Relaxed structures: Fd-3m Si(110) on F-43m DyNiSb(110)

4 cells of Si(110) on 3 of DyNiSb(110), with [1-10] along [1-1-2]; the film is strained by +0.4% and +0.4% in the plane and −0.1% along its normal. The learned potential PET-MAD placed the film on the substrate, for up to three pairs of terminations. DFT then relaxed up to 6 Å on each side of the interface, with the rest of the substrate held and the rest of the film rigid, and the same atoms of each slab alone.

The interface (Dy30H8Ni30Sb30Si96), relaxed in r2SCAN+rVV10:
194
Lattice="4.4503 6.2937 0 -8.9006 6.2937 0 0 0 60.48" pbc="T T F"
Sb -6.675 6.357 7.903
Sb -2.225 6.357 7.903
Sb 2.225 6.357 7.903
Dy -2.228 3.194 7.961
Dy 2.222 3.194 7.961
Dy -2.228 9.488 7.961
Ni -0.004 1.507 8.154
Ni -4.454 7.801 8.154
Ni -0.003 7.801 8.154
Sb -4.452 3.159 10.193
Sb -0.002 3.159 10.193
Ni -2.225 4.696 10.211
Ni 2.225 4.696 10.211
Dy -4.45 6.29 10.217
Dy 0 6.29 10.217
Sb -4.452 9.453 10.193
Ni -2.225 10.99 10.211
Dy -4.45 12.584 10.217
Ni 0 1.573 12.447
Dy -2.225 3.147 12.447
Dy 2.225 3.147 12.447
Sb -6.675 6.294 12.447
Sb -2.225 6.294 12.447
Sb 2.225 6.294 12.447
Ni -4.45 7.867 12.447
Ni 0 7.867 12.447
Dy -2.225 9.441 12.447
Dy 0 0 14.672
Sb -4.45 3.147 14.672
Sb 0 3.147 14.672
Ni -6.675 4.72 14.672
Ni -2.225 4.72 14.672
Ni 2.225 4.72 14.672
Dy -4.45 6.294 14.672
Dy 0 6.294 14.672
Sb -4.45 9.441 14.672
Ni 0 1.573 16.897
Dy -2.225 3.147 16.897
Dy 2.225 3.147 16.897
Sb -6.675 6.294 16.897
Sb -2.225 6.294 16.897
Sb 2.225 6.294 16.897
Ni -4.45 7.867 16.897
Ni 0 7.867 16.897
Dy -2.225 9.441 16.897
Dy 0 0 19.123
Sb -4.45 3.147 19.123
Sb 0 3.147 19.123
Ni -6.675 4.72 19.123
Ni -2.225 4.72 19.123
Ni 2.225 4.72 19.123
Dy -4.45 6.294 19.123
Dy 0 6.294 19.123
Sb -4.45 9.441 19.123
Ni 0 1.573 21.348
Dy -2.225 3.147 21.348
Dy 2.225 3.147 21.348
Sb -6.675 6.294 21.348
Sb -2.225 6.294 21.348
Sb 2.225 6.294 21.348
Ni -4.45 7.867 21.348
Ni 0 7.867 21.348
Dy -2.225 9.441 21.348
Sb -4.444 3.159 23.526
Ni -6.675 4.741 23.546
Ni -2.231 4.737 23.544
Sb 0.035 3.16 23.591
Ni 2.236 4.706 23.577
Dy -8.874 6.312 23.58
Dy -4.465 6.311 23.572
Dy -0.011 6.299 23.564
Sb -4.481 9.449 23.594
Dy -2.233 3.166 25.72
Sb 2.244 6.354 25.722
Ni -0.01 7.909 25.746
Dy -2.182 9.44 25.698
Ni 0.042 1.607 25.843
Sb -2.299 6.301 25.792
Dy 2.221 3.224 25.939
Sb -6.636 6.319 25.853
Ni -4.464 7.876 25.853
Sb -4.466 3.204 27.93
Ni -6.604 4.755 27.949
Ni -2.326 4.776 27.913
Dy 0 6.237 27.866
Sb -4.267 9.486 27.884
Sb -0.144 3.11 28.047
Dy 4.42 6.278 28.079
Dy -4.453 6.354 28.285
Ni 2.13 4.112 29.061
Si -1.783 5.01 30.115
Si -6.876 5.614 30.069
Si 0.586 7.995 30.199
Si -6.723 8.125 30.219
Si -1.696 2.651 30.328
Si 0.684 5.459 30.372
Si -4.45 8.747 30.426
Si -4.811 11.037 30.497
Si -5.426 4.922 31.967
Si -3.09 5.648 32.032
Si -0.775 8.826 32.03
Si -2.997 7.98 32.123
Si -0.819 1.739 32.311
Si 1.388 2.484 32.329
Si 1.344 4.848 32.487
Si 3.497 5.701 32.485
Si -2.093 4.893 34.08
Si -6.358 5.634 34.07
Si 0.206 8.072 34.084
Si -4.133 8.791 34.086
Si -2.019 2.546 34.152
Si 0.108 5.713 34.218
Si -6.358 7.987 34.173
Si -4.122 11.148 34.204
Si -0.868 1.734 36.053
Si 1.354 2.522 36.052
Si -5.318 4.88 36.053
Si 1.357 4.88 36.053
Si -3.097 5.669 36.052
Si 3.579 5.669 36.052
Si -3.093 8.027 36.053
Si -0.871 8.816 36.052
Si -1.984 2.522 37.971
Si -1.981 4.88 37.972
Si -6.434 5.669 37.971
Si 0.241 5.669 37.971
Si -6.431 8.027 37.972
Si 0.244 8.027 37.972
Si -4.209 8.816 37.971
Si -4.206 11.174 37.972
Si -0.868 1.734 39.891
Si 1.354 2.522 39.89
Si -5.318 4.88 39.891
Si 1.357 4.88 39.891
Si -3.097 5.669 39.89
Si 3.579 5.669 39.89
Si -3.093 8.027 39.891
Si -0.871 8.816 39.89
Si -1.984 2.522 41.809
Si -1.981 4.88 41.809
Si -6.434 5.669 41.809
Si 0.241 5.669 41.809
Si -6.431 8.027 41.809
Si 0.244 8.027 41.809
Si -4.209 8.816 41.809
Si -4.206 11.174 41.809
Si -0.868 1.734 43.728
Si 1.354 2.522 43.728
Si -5.318 4.88 43.728
Si 1.357 4.88 43.728
Si -3.097 5.669 43.728
Si 3.579 5.669 43.728
Si -3.093 8.027 43.728
Si -0.871 8.816 43.728
Si -1.984 2.522 45.646
Si -1.981 4.88 45.647
Si -6.434 5.669 45.646
Si 0.241 5.669 45.646
Si -6.431 8.027 45.647
Si 0.244 8.027 45.647
Si -4.209 8.816 45.646
Si -4.206 11.174 45.647
Si -0.867 1.736 47.558
Si 1.353 2.526 47.558
Si -5.317 4.883 47.558
Si 1.358 4.883 47.558
Si -3.097 5.673 47.558
Si 3.579 5.673 47.558
Si -3.092 8.03 47.558
Si -0.872 8.82 47.558
Si -1.985 2.529 49.468
Si -1.976 4.884 49.468
Si -6.436 5.676 49.468
Si 0.24 5.676 49.468
Si -6.427 8.031 49.468
Si 0.249 8.031 49.468
Si -4.21 8.823 49.468
Si -4.202 11.178 49.468
Si -0.857 1.733 51.362
Si 1.345 2.537 51.36
Si -5.307 4.88 51.362
Si 1.368 4.88 51.362
Si -3.106 5.683 51.36
Si 3.57 5.683 51.36
Si -3.082 8.027 51.362
Si -0.88 8.83 51.36
H -1.56 2.231 52.583
H -2.402 5.189 52.583
H -6.01 5.378 52.583
H 0.665 5.377 52.583
H -6.853 8.336 52.583
H -0.177 8.336 52.583
H -3.785 8.524 52.583
H -4.627 11.483 52.583

The strained slab of Fd-3m Si(110) alone (H8Si96), relaxed in r2SCAN+rVV10:
104
Lattice="4.4503 6.2937 0 -8.9006 6.2937 0 0 0 35.84" pbc="T T F"
Si -1.845 2.469 6.679
Si -6.296 5.616 6.68
Si 0.381 5.615 6.678
Si -4.07 8.763 6.679
Si -1.65 4.692 7.37
Si -6.101 7.839 7.371
Si 0.575 7.838 7.371
Si -3.876 10.985 7.37
Si -0.878 1.786 8.744
Si -5.328 4.932 8.743
Si 1.346 4.933 8.744
Si -3.103 8.079 8.743
Si 1.328 2.586 8.8
Si -3.122 5.733 8.8
Si 3.553 5.733 8.8
Si -0.897 8.879 8.8
Si -1.961 2.552 10.695
Si -1.963 4.913 10.714
Si -6.412 5.698 10.695
Si 0.264 5.699 10.695
Si -6.412 8.06 10.714
Si 0.263 8.06 10.714
Si -4.186 8.846 10.695
Si -4.188 11.207 10.713
Si -0.858 1.773 12.63
Si 1.364 2.561 12.63
Si -5.308 4.92 12.63
Si 1.367 4.92 12.63
Si -3.086 5.708 12.63
Si 3.589 5.708 12.63
Si -3.083 8.067 12.63
Si -0.861 8.855 12.63
Si -1.974 2.561 14.548
Si -1.971 4.92 14.549
Si -6.424 5.708 14.548
Si 0.251 5.708 14.548
Si -6.421 8.067 14.549
Si 0.255 8.067 14.549
Si -4.199 8.855 14.548
Si -4.196 11.213 14.549
Si -0.858 1.773 16.468
Si 1.364 2.561 16.467
Si -5.308 4.92 16.468
Si 1.367 4.92 16.468
Si -3.086 5.708 16.467
Si 3.589 5.708 16.467
Si -3.083 8.067 16.468
Si -0.861 8.855 16.467
Si -1.974 2.561 18.386
Si -1.971 4.92 18.387
Si -6.424 5.708 18.386
Si 0.251 5.708 18.386
Si -6.421 8.067 18.387
Si 0.255 8.067 18.387
Si -4.199 8.855 18.386
Si -4.196 11.213 18.387
Si -0.858 1.773 20.306
Si 1.364 2.561 20.305
Si -5.308 4.92 20.306
Si 1.367 4.92 20.306
Si -3.086 5.708 20.305
Si 3.589 5.708 20.305
Si -3.083 8.067 20.306
Si -0.861 8.855 20.305
Si -1.974 2.561 22.224
Si -1.971 4.92 22.225
Si -6.424 5.708 22.224
Si 0.251 5.708 22.224
Si -6.421 8.067 22.225
Si 0.255 8.067 22.225
Si -4.199 8.855 22.224
Si -4.196 11.213 22.225
Si -0.856 1.775 24.136
Si 1.364 2.566 24.135
Si -5.307 4.922 24.136
Si 1.369 4.922 24.136
Si -3.087 5.712 24.135
Si 3.589 5.713 24.135
Si -3.082 8.069 24.136
Si -0.861 8.859 24.135
Si -1.975 2.568 26.046
Si -1.966 4.923 26.045
Si -6.425 5.715 26.046
Si 0.25 5.715 26.046
Si -6.417 8.07 26.045
Si 0.259 8.07 26.045
Si -4.2 8.862 26.046
Si -4.191 11.217 26.045
Si -0.846 1.772 27.939
Si 1.355 2.576 27.938
Si -5.297 4.919 27.939
Si 1.379 4.919 27.939
Si -3.095 5.723 27.938
Si 3.58 5.723 27.938
Si -3.072 8.066 27.939
Si -0.87 8.869 27.938
H -1.55 2.27 29.16
H -2.392 5.228 29.16
H -6 5.417 29.16
H 0.675 5.417 29.16
H -6.842 8.375 29.16
H -0.167 8.375 29.16
H -3.775 8.564 29.16
H -4.617 11.522 29.16
